Relaxed surfaces of ScMoGaGe3 (C2)

Miller indices refer to the conventional cell with roughly a = 5.1 Å, b = 8.7 Å, c = 5.1 Å, beta = 119.5°. A slab's termination, or an adsorbate's site, needn't be the most stable one. Unless it was free, the lattice is the bulk crystal's, which may come from another functional.

A (110) slab (8 Ga, 24 Ge, 8 Mo and 8 Sc atoms), relaxed in r2SCAN with the first 22 atoms held:
48
Lattice="5.1081 0 0 2.45 9.7458 0 0 0 30.652" pbc="T T F"
Ga 3.883 0.246 11.685
Ga 5.108 5.119 11.685
Ge 1.329 2.216 12.687
Ge 2.554 7.089 12.687
Sc 3.883 2.876 13.023
Sc 5.108 7.749 13.023
Mo 1.329 4.804 14.003
Mo 2.554 9.677 14.003
Ge 2.658 0.592 14.339
Ge 3.883 5.465 14.339
Ge 5.212 2.532 15.326
Ge 6.437 7.405 15.326
Ga 2.658 3.116 15.623
Ga 3.883 7.989 15.623
Ge 3.987 0.214 16.625
Ge 5.212 5.087 16.625
Sc 1.433 0.873 16.961
Sc 2.658 5.746 16.961
Mo 3.987 2.801 17.941
Mo 5.212 7.674 17.941
Ge 1.433 3.462 18.277
Ge 2.658 8.335 18.277
Ga 1.826 1.731 7.473
Ga 5.752 7.133 7.545
Ge 3.559 5.675 8.056
Ge 3.786 3.12 8.159
Ge 4.864 9.174 8.796
Sc 1.191 4.631 8.902
Sc 5.007 0.297 8.954
Mo 2.549 1.916 10.277
Mo 3.841 6.916 10.261
Ge 6.367 7.384 10.288
Ge 5.07 2.633 10.453
Ge 2.555 4.56 11.283
Ge 3.723 9.463 11.35
Ge 2.641 0.251 19.394
Ge 4.019 5.577 19.389
Ga 5.199 1.109 19.621
Ga 6.539 6.099 19.643
Ge 2.788 3.015 20.336
Sc 5.346 3.707 21.141
Sc 6.533 8.559 21.264
Mo 1.669 0.913 21.745
Mo 2.856 5.653 21.795
Ge 3.906 8.053 22.079
Ge 4.279 1.31 22.299
Ge 5.443 6.157 22.289
Ge 2.664 3.244 22.803

A (110) slab (4 Ga, 12 Ge, 4 Mo and 4 Sc atoms), relaxed in r2SCAN with the first 10 atoms held:
24
Lattice="5.0245 0 0 -1.2454 4.9539 0 0 0 29.6498" pbc="T T F"
Sc 1.289 3.065 11.723
Mo 0.042 0.118 12.704
Ge 3.802 2.434 13.04
Ge 1.298 4.437 14.027
Ga 1.355 1.818 14.324
Ge 3.845 3.815 15.326
Sc 3.828 1.177 15.661
Mo 1.336 3.184 16.642
Ge 1.318 0.546 16.978
Ge 3.838 2.55 17.965
Ge 0.011 2.593 7.576
Sc 3.72 4.93 7.752
Mo 2.499 2.023 8.94
Ge 1.291 4.342 8.861
Ge -0.03 1.392 10.057
Ga 3.783 3.749 10.41
Ge 2.554 0.751 11.366
Ga 2.609 4.821 18.28
Ge 1.372 1.979 19.181
Sc 0.036 4.285 19.849
Mo 3.823 1.345 20.413
Ge 2.653 3.698 20.992
Ga 0.934 1.864 21.792
Ge 2.83 0.42 22.619

A (11-1) slab (8 Ga, 24 Ge, 8 Mo and 8 Sc atoms), relaxed in r2SCAN with the first 20 atoms held:
48
Lattice="6.2309 0 0 -0.2148 8.0493 0 0 0 30.5353" pbc="T T F"
Ga 4.043 0.005 12.318
Ga 0.82 4.03 12.318
Mo 2.968 2.448 12.665
Mo 5.976 6.472 12.665
Sc 6.1 1.653 13.646
Sc 2.877 5.677 13.646
Ge 1.995 0.052 13.978
Ge 5.003 4.077 13.978
Ge 1.893 3.274 14.953
Ge 4.901 7.299 14.953
Ge 3.992 1.652 15.268
Ge 0.769 5.676 15.268
Ga 0.859 0.83 16.227
Ga 3.867 4.855 16.227
Mo 6.016 3.272 16.574
Mo 2.793 7.297 16.574
Sc 2.916 2.477 17.555
Sc 5.924 6.502 17.555
Ge 5.042 0.877 17.887
Ge 1.819 4.901 17.887
Ge 4.628 7.351 7.821
Ga 4.187 3.324 8.29
Ga 0.953 7.35 8.308
Ge 1.739 3.329 8.558
Mo 2.918 5.672 8.847
Mo 6.089 1.575 8.909
Sc 3.095 0.911 9.482
Sc 6.045 4.929 9.477
Ge 5.028 7.359 10.258
Ge 4.948 2.48 10.993
Ge 1.791 6.507 10.991
Ge 1.072 1.117 11.242
Ge 3.832 4.804 11.241
Ge 4.984 4.004 18.84
Ge 1.965 0.051 18.897
Ge 3.813 6.473 19.217
Ge 0.859 2.465 19.372
Ga 0.764 5.7 20.116
Ga 3.854 1.628 20.174
Mo 5.994 0.002 20.254
Mo 2.901 4.13 20.297
Sc 2.756 7.201 21.638
Sc 5.753 3.043 21.718
Ge 5.07 5.828 21.817
Ge 1.064 0.825 22.403
Ge 2.612 2.783 22.578
Ge 1.389 5.016 22.585
Ge 5.038 0.25 22.997

A (001) slab (6 Ga, 18 Ge, 6 Mo and 6 Sc atoms), relaxed in r2SCAN with the first 12 atoms held:
36
Lattice="5.0245 0 0 -0.0548 8.7342 0 0 0 26.068" pbc="T T F"
Ge 1.263 0.678 11.917
Sc 3.773 2.138 11.917
Ga 1.3 3.622 11.917
Ge 3.748 5.045 11.917
Sc 1.234 6.505 11.917
Ga 3.785 7.989 11.917
Ge 3.783 0.654 14.151
Mo 1.281 2.121 14.151
Ge 3.79 3.581 14.151
Ge 1.243 5.021 14.151
Mo 3.766 6.489 14.151
Ge 1.251 7.948 14.151
Sc 2.46 4.313 7.332
Sc 4.942 8.679 7.335
Ge 4.963 2.904 7.366
Ge 2.418 7.266 7.365
Ga 2.458 1.478 7.574
Ga 4.941 5.843 7.57
Ge 5.006 1.447 9.595
Ge 2.464 5.815 9.593
Ge 2.48 2.95 9.677
Mo 4.994 4.294 9.715
Ge 4.964 7.313 9.676
Mo 2.454 8.659 9.715
Ga 2.549 1.279 16.268
Ge 0.021 2.858 16.287
Ga 0.035 5.804 16.309
Ge 2.568 7.073 16.335
Sc 2.504 4.162 16.547
Sc 0.041 0 16.581
Mo 0.047 4.329 18.392
Mo 2.476 8.488 18.387
Ge 3.804 2.026 18.589
Ge 2.557 5.818 18.714
Ge -0.014 6.966 18.711
Ge 1.293 2.039 18.757

A (130) slab (5 Ga, 15 Ge, 5 Mo and 5 Sc atoms), relaxed in r2SCAN with the first 11 atoms held:
30
Lattice="5.1081 0 0 -1.4331 7.9236 0 0 0 25.2136" pbc="T T F"
Ge 1.225 1.062 10.498
Sc 2.45 3.699 10.491
Ge 3.779 2.256 12.319
Mo -0.104 4.884 12.3
Ge 1.121 7.522 12.294
Sc 0 0.004 12.913
Ga 1.225 2.615 12.866
Ge 2.45 5.291 12.92
Mo 2.554 1.189 14.722
Ge 3.779 3.826 14.715
Ge -0.104 6.484 14.741
Ge 0.105 1.928 7.392
Ge 2.358 6.775 7.507
Ge 3.731 4.651 7.724
Mo 1.175 4.361 7.915
Sc -0.191 7.4 7.945
Ga 2.61 2.149 8.052
Mo 3.78 0.61 9.853
Ge -0.097 3.222 9.887
Ge 1.11 6.008 9.925
Ga 3.71 6.355 10.477
Sc 1.249 4.203 15.331
Ga 2.395 6.844 15.26
Ge 0.018 1.559 15.411
Mo 3.796 5.396 16.901
Ge -0.112 7.823 17.172
Ge 2.576 2.779 17.273
Ga -0.022 3.236 17.683
Ge 1.298 5.68 17.733
Sc 3.86 0.424 17.776

A (13-1) slab (5 Ga, 15 Ge, 5 Mo and 5 Sc atoms), relaxed in r2SCAN with the first 8 atoms held:
30
Lattice="5.156 0 0 1.372 7.8721 0 0 0 25.2214" pbc="T T F"
Ge 2.578 0.411 10.526
Ge 5.156 1.606 12.333
Sc 3.895 4.225 12.326
Ga 2.633 6.819 12.28
Ge 2.578 1.992 12.916
Ge 1.317 4.633 12.941
Mo 5.211 7.244 12.922
Ga 5.156 3.169 14.695
Ge 3.834 0.897 7.446
Sc 2.608 3.719 7.415
Ga 1.468 6.424 7.453
Ge 1.322 1.414 8.027
Ge 5.181 4.28 7.997
Mo 3.978 6.696 8.336
Ga 3.938 2.625 9.739
Sc 0.011 0.006 9.921
Ge 2.567 5.214 9.923
Mo 1.337 2.978 10.487
Ge 5.196 5.602 10.464
Ge 3.933 5.762 14.689
Sc 1.283 0.555 14.761
Ge 1.308 6.15 15.324
Ge 3.856 1.056 15.353
Mo 2.577 3.63 15.364
Ge 1.31 2.166 17.097
Sc 5.143 4.81 17.308
Mo 1.386 7.84 17.301
Ga 4.014 7.613 17.546
Ge 2.569 5.524 17.75
Ge 3.932 2.377 17.852

A (100) slab (10 Ga, 30 Ge, 10 Mo and 10 Sc atoms), relaxed in r2SCAN:
60
Lattice="10.0774 0 0 4.8991 8.8065 0 0 0 23.7361" pbc="T T F"
Ge 10.301 8.142 6.269
Ga 12.781 7.85 6.714
Ge 2.464 1.669 7.235
Ge 9.675 5.871 7.16
Sc 0.275 0.114 7.263
Sc 7.458 4.349 7.429
Ge 8.42 1.905 7.537
Ge 5.68 6.335 7.533
Ge 12.524 5.449 7.574
Ga 5.021 1.42 7.671
Mo 10.748 3.506 7.735
Mo 8.06 7.816 7.711
Sc 10.735 7.701 9.402
Ge 8.261 0.275 9.513
Sc 3.288 3.3 9.473
Ge 5.659 4.724 9.584
Ge 6.201 8.072 9.628
Ge 3.731 0.629 9.745
Ga 10.848 1.786 9.651
Mo 6.51 2.217 9.707
Ge 8.876 3.668 9.654
Ga 8.193 6.15 9.652
Mo 3.758 6.539 9.679
Ge 11.32 5.075 9.811
Ga 6.373 0.643 11.824
Ge 8.837 8.014 11.829
Mo 2.008 1.037 11.855
Sc 8.873 2.104 11.857
Ge 4.511 2.509 11.855
Ge 11.426 3.613 11.88
Ge 6.96 3.949 11.854
Ga 3.785 5.044 11.884
Mo 9.491 5.437 11.855
Sc 6.277 6.517 11.851
Ge 11.992 6.908 11.855
Ge 14.429 8.341 11.855
Ge 10.064 7.212 13.897
Ge 2.488 2.74 13.965
Mo 5.227 4.398 14.001
Mo 12.565 8.698 14.03
Ge 10.193 1.28 14.082
Ge 7.004 2.435 14.123
Ga 9.483 3.955 14.057
Ge 7.646 5.759 14.055
Ga 6.96 8.398 14.058
Sc 4.608 1.055 14.236
Ge 4.381 6.872 14.196
Sc 12.074 5.424 14.307
Mo 10.873 3.029 15.999
Ga 3.809 3.481 16.037
Mo 8.414 7.473 15.974
Ge 10.974 8.08 16.135
Ge 8.421 1.669 16.175
Ge 5.881 6.216 16.171
Sc 7.551 4.188 16.28
Sc 5.255 8.776 16.446
Ge 2.781 1.126 16.474
Ge 9.958 5.386 16.549
Ga 13.192 7.14 17.001
Ge 12.248 4.827 17.438

A (111) slab (10 Ga, 30 Ge, 10 Mo and 10 Sc atoms), relaxed in r2SCAN with the first 24 atoms held:
60
Lattice="7.9908 0 0 -1.5587 9.9274 0 0 0 27.2564" pbc="T T F"
Sc 4.045 1.902 11.367
Sc 3.265 6.865 11.367
Ge 0.038 0.002 11.577
Ge -0.741 4.966 11.577
Ge 2.466 4.195 12.194
Ge 1.687 9.159 12.194
Ge 6.471 2.265 12.393
Ge 5.692 7.229 12.393
Ga 1.706 1.468 12.999
Ga 0.927 6.431 12.999
Mo 4.893 4.558 13.218
Mo 4.114 9.521 13.218
Sc 0.102 3.798 13.839
Sc -0.677 8.762 13.839
Ge 4.086 1.899 14.049
Ge 3.307 6.862 14.049
Ge 7.294 1.128 14.665
Ge 6.514 6.091 14.665
Ge 2.529 4.162 14.864
Ge 1.749 9.125 14.864
Ga 5.755 3.364 15.471
Ga 4.975 8.328 15.471
Mo 1.73 1.49 15.69
Mo 0.951 6.454 15.69
Ga -0.447 7.72 7.649
Ge 4.642 3.493 8.15
Ge 3.879 8.469 8.131
Mo 4.641 0.912 8.643
Mo 3.981 5.923 8.626
Sc 0.027 0.155 8.867
Sc -0.741 5.017 8.9
Ge 1.551 6.655 9.014
Ge 2.323 1.764 9.148
Ge 1.199 9.226 9.279
Ge 6.472 2.347 9.631
Ga 2.185 4.337 9.563
Ge 5.79 7.348 9.593
Ga 4.916 4.702 10.645
Ga 4.127 9.653 10.633
Mo 0.73 2.689 10.859
Mo -0.001 7.659 10.904
Sc 4.944 0.688 16.427
Sc 4.061 5.696 16.483
Ge -0.64 8.621 16.508
Ge 0.196 3.781 16.565
Ge 7.543 1.051 17.233
Ge 3.395 2.881 17.167
Ge 6.607 5.983 17.295
Ge 2.535 7.992 17.377
Ga 2.326 0.239 17.963
Mo 5.788 3.428 18.032
Ga 1.62 5.37 18.023
Mo 5.051 8.462 18.024
Sc 0.826 2.734 19.015
Sc -0.07 7.646 18.978
Ge 5.945 1.077 19.159
Ge 3.421 4.153 19.39
Ge 4.948 6.196 19.354
Ge -0.718 5.004 19.632
Ge 0.223 0.052 19.741

A (11-2) slab (10 Ga, 30 Ge, 10 Mo and 10 Sc atoms), relaxed in r2SCAN with the first 24 atoms held:
60
Lattice="8.0522 0 0 1.4858 9.9386 0 0 0 27.1485" pbc="T T F"
Mo 4.659 3.083 11.526
Mo 5.402 8.052 11.526
Ge 0.661 1.186 11.736
Ge 1.404 6.156 11.736
Ge 5.49 0.429 12.349
Ge 6.233 5.398 12.349
Ga 2.189 3.433 12.534
Ga 2.931 8.402 12.534
Ge 7.036 2.703 13.157
Ge 7.779 7.672 13.157
Sc 3.037 0.805 13.366
Sc 3.78 5.774 13.366
Mo 7.859 0.036 13.976
Mo 8.602 5.006 13.976
Ge 4.604 3.109 14.185
Ge 5.347 8.079 14.185
Ge 1.381 2.352 14.799
Ge 2.124 7.321 14.799
Ga 5.389 0.387 14.984
Ga 6.132 5.356 14.984
Ge 2.927 4.626 15.607
Ge 3.669 9.595 15.607
Sc 6.98 2.728 15.816
Sc 7.723 7.697 15.816
Ga 3.119 4.712 7.649
Ge 6.715 0.385 7.939
Ge 8.031 7.701 7.937
Ga 3.903 9.719 7.914
Ge 0.865 3.589 8.068
Sc 4.019 1.993 8.315
Sc 4.725 6.905 8.32
Mo 0.749 1.288 9.227
Mo 1.487 6.084 9.223
Ge 6.171 9.127 9.221
Ge 5.412 4.345 9.307
Ge 2.878 8.353 9.708
Ge 2.433 3.48 9.997
Ga 7.024 6.437 10.066
Ga 6.331 1.619 10.173
Ge 3.1 0.772 10.659
Ge 3.859 5.859 10.679
Sc 7.889 3.869 10.778
Sc 8.556 8.835 10.759
Mo 3.689 1.937 16.269
Mo 4.412 6.902 16.322
Ge 8.618 4.945 16.517
Ge 9.348 9.906 16.528
Ga 1.342 2.309 17.389
Ga 2.123 7.305 17.464
Ge 5.748 5.246 17.624
Ge 4.948 0.358 17.755
Ge 5.973 7.876 18.082
Ge 5.213 2.914 18.174
Sc 2.949 4.603 18.292
Sc 3.683 9.504 18.31
Mo 7.619 3.814 18.503
Mo 8.315 8.788 18.505
Ge 7.608 1.249 19.02
Ge 8.332 6.241 18.975
Ge 2.943 2.032 19.324

A (10-1) slab (20 Ga, 60 Ge, 20 Mo and 20 Sc atoms), relaxed in r2SCAN:
120
Lattice="8.6869 0 0 0 20.6241 0 0 0 23.6539" pbc="T T F"
Ge 4.141 2.635 6.961
Ge 4.141 12.947 6.961
Ge 2.491 0.754 7.113
Ge 2.491 11.066 7.113
Ga 5.945 5.056 7.166
Ga 5.945 15.368 7.166
Ge 2.614 4.743 7.266
Sc 8.634 5.165 7.275
Sc 8.623 10.299 7.287
Ge 2.614 15.055 7.266
Sc 8.634 15.477 7.275
Sc 8.623 20.611 7.287
Ga 5.905 10.282 7.357
Ga 5.905 20.594 7.357
Ge 0.619 2.543 7.493
Ge 0.554 7.71 7.519
Ge 0.619 12.855 7.493
Ge 0.554 18.022 7.519
Ge 3.983 6.832 7.585
Ge 3.983 17.144 7.585
Mo 6.538 2.571 7.657
Mo 6.438 7.669 7.73
Mo 6.538 12.883 7.657
Mo 6.438 17.981 7.73
Ge 4.891 1.337 9.391
Sc 4.245 9.038 9.432
Ge 4.891 11.649 9.391
Sc 4.245 19.35 9.432
Sc 4.311 3.961 9.482
Ga 1.402 9.101 9.507
Sc 4.311 14.273 9.482
Ga 1.402 19.413 9.507
Ge 7.942 1.289 9.606
Ga 1.419 3.904 9.597
Mo 2.144 6.507 9.594
Ge 7.985 6.465 9.576
Ge 7.942 11.601 9.606
Ga 1.419 14.216 9.597
Mo 2.144 16.819 9.594
Ge 7.985 16.777 9.576
Mo 2.083 1.36 9.72
Ge 7.22 3.937 9.65
Ge 7.179 9.106 9.665
Mo 2.083 11.672 9.72
Ge 7.22 14.249 9.65
Ge 7.179 19.418 9.665
Ge 5.208 6.521 9.821
Ge 5.208 16.833 9.821
Ga 5.667 2.549 11.659
Ga 5.667 12.861 11.659
Ge 0.785 0.055 11.803
Ge 3.673 0.055 11.803
Mo 6.53 0.055 11.803
Sc 8.677 2.628 11.807
Ge 0.737 5.211 11.803
Ge 3.587 5.211 11.803
Mo 6.47 5.211 11.803
Ge 2.882 7.784 11.753
Sc 8.677 7.794 11.799
Ge 0.785 10.367 11.803
Ge 3.673 10.367 11.803
Mo 6.53 10.367 11.803
Sc 8.677 12.94 11.807
Ge 0.737 15.523 11.803
Ge 3.587 15.523 11.803
Mo 6.47 15.523 11.803
Ge 2.882 18.096 11.753
Sc 8.677 18.106 11.799
Ge 2.882 2.637 11.852
Ga 5.667 7.873 11.947
Ge 2.882 12.949 11.852
Ga 5.667 18.185 11.947
Ge 5.208 3.9 13.785
Ge 5.208 14.212 13.785
Ge 7.179 1.315 13.941
Mo 2.083 9.061 13.886
Ge 7.179 11.627 13.941
Mo 2.083 19.373 13.886
Mo 2.144 3.914 14.012
Ge 7.985 3.956 14.029
Ga 1.419 6.517 14.009
Ge 7.22 6.484 13.956
Ge 7.942 9.132 14
Mo 2.144 14.226 14.012
Ge 7.985 14.268 14.029
Ga 1.419 16.829 14.009
Ge 7.22 16.796 13.956
Ge 7.942 19.444 14
Ga 1.402 1.321 14.099
Sc 4.311 6.46 14.124
Ga 1.402 11.633 14.099
Sc 4.311 16.772 14.124
Sc 4.245 1.383 14.174
Ge 4.891 9.084 14.215
Sc 4.245 11.695 14.174
Ge 4.891 19.396 14.215
Mo 6.438 2.752 15.876
Mo 6.538 7.851 15.949
Mo 6.438 13.064 15.876
Mo 6.538 18.163 15.949
Ge 3.983 3.589 16.021
Ge 3.983 13.901 16.021
Ge 0.554 2.711 16.087
Ge 0.619 7.878 16.113
Ge 0.554 13.023 16.087
Ge 0.619 18.19 16.113
Ga 5.905 0.139 16.249
Ga 5.905 10.451 16.249
Sc 8.623 0.122 16.319
Sc 8.634 5.256 16.331
Ge 2.614 5.678 16.34
Sc 8.623 10.434 16.319
Sc 8.634 15.568 16.331
Ge 2.614 15.99 16.34
Ga 5.945 5.365 16.44
Ga 5.945 15.678 16.44
Ge 2.491 9.668 16.493
Ge 2.491 19.98 16.493
Ge 4.141 7.786 16.645
Ge 4.141 18.098 16.645
